Relaxed structures from a DFT study of the Σ5 (110)/(7-10)[001] asymmetric tilt grain boundary in diamond-cubic Si

They can include metastable forms and reference structures, such as a clean host or a free molecule. Learned potentials proposed many of the starting structures, and made any amorphous part.

One form of the boundary (Si172), relaxed in r2SCAN:
172
Lattice="5.4442 0 0 0 19.2483 0.0025 1.5653 7.0835 33.2661" pbc="T T T"
Si 2.04 1.928 0.917
Si 2.034 13.466 0.929
Si 0.68 15.395 0.9
Si 0.686 3.857 1.023
Si 2.049 5.778 0.993
Si 0.685 7.701 0.952
Si 2.045 9.627 0.973
Si 0.676 11.545 0.967
Si 2.038 17.323 1.002
Si 0.679 19.248 0.968
Si 3.419 1.941 2.813
Si 4.742 15.384 2.8
Si 3.397 5.774 2.932
Si 4.764 7.702 2.864
Si 3.416 9.629 2.908
Si 4.774 11.548 2.898
Si 3.39 13.459 2.853
Si 3.402 17.317 2.931
Si 4.754 19.246 2.898
Si 4.774 3.86 2.961
Si 2.052 1.923 4.693
Si 0.65 15.404 4.699
Si 0.7 7.731 4.756
Si 0.698 11.537 4.825
Si 2.042 13.48 4.785
Si 0.692 19.246 4.811
Si 0.658 3.833 4.937
Si 2.014 5.772 4.858
Si 2.079 9.638 4.862
Si 2.027 17.312 4.859
Si 3.353 1.989 6.616
Si 4.779 7.727 6.638
Si 4.768 15.338 6.626
Si 3.489 13.396 6.652
Si 3.4 5.836 6.763
Si 4.801 11.491 6.767
Si 4.674 3.891 6.891
Si 3.381 9.619 6.868
Si 5.173 19.693 6.913
Si 2.924 16.796 6.995
Si 1.518 20.802 8.063
Si 1.122 15.656 8.152
Si 4.124 18.226 8.396
Si 2.142 13.582 8.535
Si 0.622 7.818 8.567
Si 0.694 11.716 8.708
Si 1.947 9.73 8.836
Si 2.435 6.264 8.853
Si 5.625 3.225 9.001
Si 2.782 19.666 9.63
Si 5.551 16.99 9.82
Si 4.242 7.342 10.01
Si 1.452 4.705 10.292
Si 3.305 13.78 10.554
Si 4.21 21.292 10.573
Si 5.104 12.165 10.774
Si 2.909 9.026 10.932
Si 1.436 18.481 11.097
Si 4.234 15.799 11.386
Si 5.53 6.159 11.535
Si 2.85 3.538 11.794
Si 1.475 13.172 11.943
Si 4.155 10.545 12.197
Si 5.538 20.106 12.157
Si 1.479 7.83 12.481
Si 2.843 17.33 12.58
Si 4.163 5.045 13.045
Si 5.603 14.777 13.019
Si 1.471 21.621 13.332
Si 2.775 11.967 13.462
Si 5.549 9.338 13.686
Si 4.18 18.944 13.698
Si 2.804 6.662 14.084
Si 1.495 16.278 14.195
Si 5.553 3.886 14.539
Si 4.194 13.563 14.496
Si 2.823 20.468 14.892
Si 1.425 10.815 14.962
Si 4.189 8.171 15.247
Si 5.551 17.839 15.275
Si 1.458 5.482 15.63
Si 2.855 15.088 15.691
Si 5.53 12.407 16.057
Si 4.186 21.994 16.082
Si 2.815 9.667 16.456
Si 1.472 19.34 16.464
Si 5.538 6.996 16.801
Si 4.194 16.67 16.809
Si 2.823 4.342 17.184
Si 1.48 13.929 17.208
Si 4.154 11.248 17.574
Si 5.551 20.854 17.635
Si 1.459 8.497 17.99
Si 2.82 18.165 18.018
Si 5.584 15.521 18.303
Si 4.186 5.868 18.373
Si 1.457 22.45 18.727
Si 2.816 12.773 18.769
Si 5.514 10.058 19.07
Si 4.205 19.674 19.181
Si 2.829 7.392 19.567
Si 1.46 16.999 19.579
Si 4.234 14.369 19.803
Si 5.538 4.716 19.933
Si 1.407 11.559 20.246
Si 2.847 21.291 20.22
Si 4.167 9.006 20.685
Si 5.53 18.507 20.784
Si 1.472 6.23 21.109
Si 2.855 15.791 21.068
Si 5.534 13.164 21.322
Si 4.159 22.798 21.472
Si 1.48 20.177 21.731
Si 2.776 10.537 21.879
Si 5.574 7.855 22.168
Si 4.101 17.31 22.333
Si 1.905 14.171 22.491
Si 2.799 5.045 22.692
Si 3.704 12.556 22.711
Si 5.557 21.632 22.973
Si 2.767 18.994 23.255
Si 1.458 9.346 23.445
Si 4.228 6.67 23.635
Si 1.384 23.111 24.264
Si 5.063 16.606 24.429
Si 4.575 20.072 24.412
Si 6.316 14.62 24.558
Si 4.867 12.754 24.73
Si 6.388 18.518 24.699
Si 2.886 8.11 24.869
Si 5.888 10.68 25.113
Si 5.491 5.534 25.202
Si 4.086 9.54 26.27
Si 1.837 6.643 26.352
Si 3.628 16.717 26.397
Si 2.335 22.445 26.374
Si 2.208 14.845 26.498
Si 3.609 20.5 26.502
Si 2.241 10.998 26.639
Si 3.521 12.94 26.613
Si 2.23 18.609 26.627
Si 3.656 24.347 26.65
Si 6.351 22.503 28.329
Si 4.983 9.024 28.407
Si 6.312 14.799 28.44
Si 4.93 16.698 28.404
Si 4.995 20.564 28.407
Si 6.317 7.09 28.454
Si 4.968 12.856 28.48
Si 6.31 18.605 28.509
Si 6.36 10.932 28.566
Si 4.957 24.413 28.572
Si 3.608 9.019 30.334
Si 3.613 20.562 30.333
Si 2.236 22.476 30.304
Si 2.256 7.09 30.367
Si 3.62 12.877 30.412
Si 2.236 14.788 30.367
Si 3.593 16.707 30.357
Si 2.246 18.635 30.402
Si 2.267 10.952 30.466
Si 3.591 24.395 30.452
Si 6.323 22.479 32.243
Si 6.331 7.088 32.297
Si 4.971 9.014 32.263
Si 4.976 12.87 32.336
Si 6.334 14.791 32.298
Si 4.964 16.709 32.292
Si 6.324 18.635 32.313
Si 4.961 20.558 32.272
Si 4.97 24.408 32.348
Si 6.33 10.941 32.366

The cleaved cell (Si16), relaxed in r2SCAN:
16
Lattice="5.4442 0 0 0 3.8497 0 0 0 28.3986" pbc="T T F"
Si 3.98 0.003 7.264
Si 5.111 1.928 7.962
Si 2.808 0.003 9.338
Si 1.47 1.928 9.399
Si 4.132 0.003 11.292
Si 0.051 1.928 11.32
Si 2.78 0.003 13.23
Si 1.422 1.928 13.246
Si 4.144 0.003 15.153
Si 0.058 1.928 15.169
Si 2.773 0.003 17.078
Si 1.41 1.928 17.106
Si 4.192 0.003 18.999
Si 0.086 1.928 19.061
Si 2.389 0.003 20.437
Si 1.258 1.928 21.134
